Relaxed surfaces of AlC4V4 (I4/m)

Miller indices refer to the conventional cell with roughly a = 6.6 Å, c = 4.1 Å. A slab's termination, or an adsorbate's site, needn't be the most stable one. Unless it was free, the lattice is the bulk crystal's, which may come from another functional.

A (130) slab (5 Al, 20 C and 20 V atoms), relaxed in r2SCAN:
45
Lattice="4.0997 0 0 2.0498 10.4318 0 0 0 23.2308" pbc="T T F"
C 2.05 6.319 7.304
C 2.05 10.407 7.325
C 2.05 2.097 7.392
C 4.1 4.158 7.402
V 4.1 2.11 7.508
V 4.1 6.105 7.532
Al 2.05 8.36 7.485
V 2.05 0.171 7.584
V 2.05 4.136 7.608
V 2.05 6.312 9.4
Al 2.05 2.093 9.518
C 2.05 4.181 9.524
C 4.1 6.266 9.532
V 2.05 10.264 9.526
C 4.1 10.427 9.504
V 4.1 4.311 9.583
C 2.05 8.328 9.566
V 4.1 8.296 9.711
V 2.05 0.062 11.44
V 2.05 4.012 11.546
C 4.1 0.014 11.623
C 2.05 2.072 11.607
C 4.1 4.164 11.582
Al 4.1 6.259 11.615
C 4.1 8.354 11.649
V 2.05 8.506 11.685
V 4.1 2.024 11.791
V 4.1 4.222 13.52
V 4.1 8.207 13.648
C 4.1 2.091 13.727
V 2.05 2.255 13.705
C 2.05 4.19 13.665
C 4.1 6.252 13.699
C 2.05 8.337 13.707
Al 2.05 10.425 13.713
V 2.05 6.206 13.831
V 4.1 1.916 15.646
V 2.05 8.382 15.622
Al 2.05 4.158 15.746
V 4.1 6.413 15.698
V 4.1 10.409 15.723
C 4.1 8.36 15.829
C 2.05 10.421 15.839
C 2.05 2.112 15.906
C 2.05 6.199 15.927

A (001) slab (5 Al, 20 C and 20 V atoms), relaxed in r2SCAN:
45
Lattice="6.5977 0 0 0 6.5977 0 0 0 22.7594" pbc="T T F"
C 2.009 0.717 7.186
C 5.881 2.009 7.186
C 0.717 4.589 7.186
C 4.589 5.881 7.186
Al 0 0 7.314
V 4.067 1.155 7.409
V 1.155 2.531 7.409
V 5.443 4.067 7.409
V 2.531 5.443 7.409
Al 3.299 3.299 9.201
C 3.985 1.311 9.331
C 1.311 2.613 9.331
C 5.286 3.985 9.331
C 2.613 5.286 9.331
V 2.095 0.735 9.366
V 5.863 2.095 9.366
V 0.735 4.503 9.366
V 4.503 5.863 9.366
Al 0 0 11.38
C 1.992 0.674 11.38
V 4.044 1.192 11.38
C 5.924 1.992 11.38
V 1.192 2.553 11.38
V 5.405 4.044 11.38
C 0.674 4.606 11.38
V 2.553 5.405 11.38
C 4.606 5.924 11.38
V 2.095 0.735 13.393
C 3.985 1.311 13.428
V 5.863 2.095 13.393
C 1.311 2.613 13.428
C 5.286 3.985 13.428
V 0.735 4.503 13.393
C 2.613 5.286 13.428
V 4.503 5.863 13.393
Al 3.299 3.299 13.558
Al 0 0 15.445
V 4.067 1.155 15.35
V 1.155 2.531 15.35
V 5.443 4.067 15.35
V 2.531 5.443 15.35
C 2.009 0.717 15.573
C 5.881 2.009 15.573
C 0.717 4.589 15.573
C 4.589 5.881 15.573

A (100) slab (8 Al, 32 C and 32 V atoms), relaxed in r2SCAN:
72
Lattice="4.0997 0 0 0 13.1953 0 0 0 27.7553" pbc="T T F"
Al 0 0.079 7.373
C 0 2.003 7.894
C 0 8.781 7.936
V 2.05 8.857 8.149
V 2.05 2.078 8.18
V 0 10.72 8.533
C 2.05 3.943 8.577
C 2.05 10.649 8.588
V 0 3.914 8.681
C 0 5.849 9.185
C 0 12.553 9.311
V 2.05 5.759 9.4
V 2.05 12.476 9.42
V 0 7.701 9.673
C 2.05 7.924 9.821
V 0 1.188 9.918
C 2.05 1.336 9.953
Al 2.05 3.298 10.604
Al 2.05 9.925 10.581
C 2.05 5.288 11.251
V 0 5.413 11.349
C 2.05 11.89 11.283
V 0 11.993 11.357
V 2.05 7.375 11.694
V 2.05 0.746 11.807
C 0 7.289 11.843
C 0 0.664 11.939
C 2.05 9.229 12.527
C 2.05 2.628 12.566
V 0 2.533 12.717
V 0 9.141 12.675
V 2.05 4.476 13.116
V 2.05 11.077 13.145
C 0 4.63 13.195
C 0 11.22 13.233
Al 0 6.608 13.849
Al 0 13.185 13.906
C 0 8.573 14.523
C 0 1.968 14.561
V 2.05 2.122 14.64
V 2.05 8.716 14.611
V 0 4.065 15.038
V 0 10.652 15.081
C 2.05 3.969 15.189
C 2.05 10.564 15.228
C 0 5.933 15.816
V 2.05 5.852 15.949
C 0 12.504 15.912
V 2.05 12.418 16.061
V 0 1.185 16.406
V 0 7.8 16.398
C 2.05 1.31 16.504
C 2.05 7.903 16.472
Al 2.05 3.299 17.151
Al 2.05 9.868 17.174
C 2.05 5.261 17.803
V 0 5.409 17.837
C 2.05 11.869 17.934
V 0 12.092 18.083
V 2.05 7.317 18.335
V 2.05 0.839 18.355
C 0 7.24 18.445
C 0 0.749 18.57
V 0 2.683 19.075
C 2.05 2.655 19.178
V 0 9.073 19.222
C 2.05 9.144 19.167
V 2.05 4.519 19.576
V 2.05 10.936 19.606
C 0 11.012 19.819
C 0 4.595 19.861
Al 0 6.519 20.382
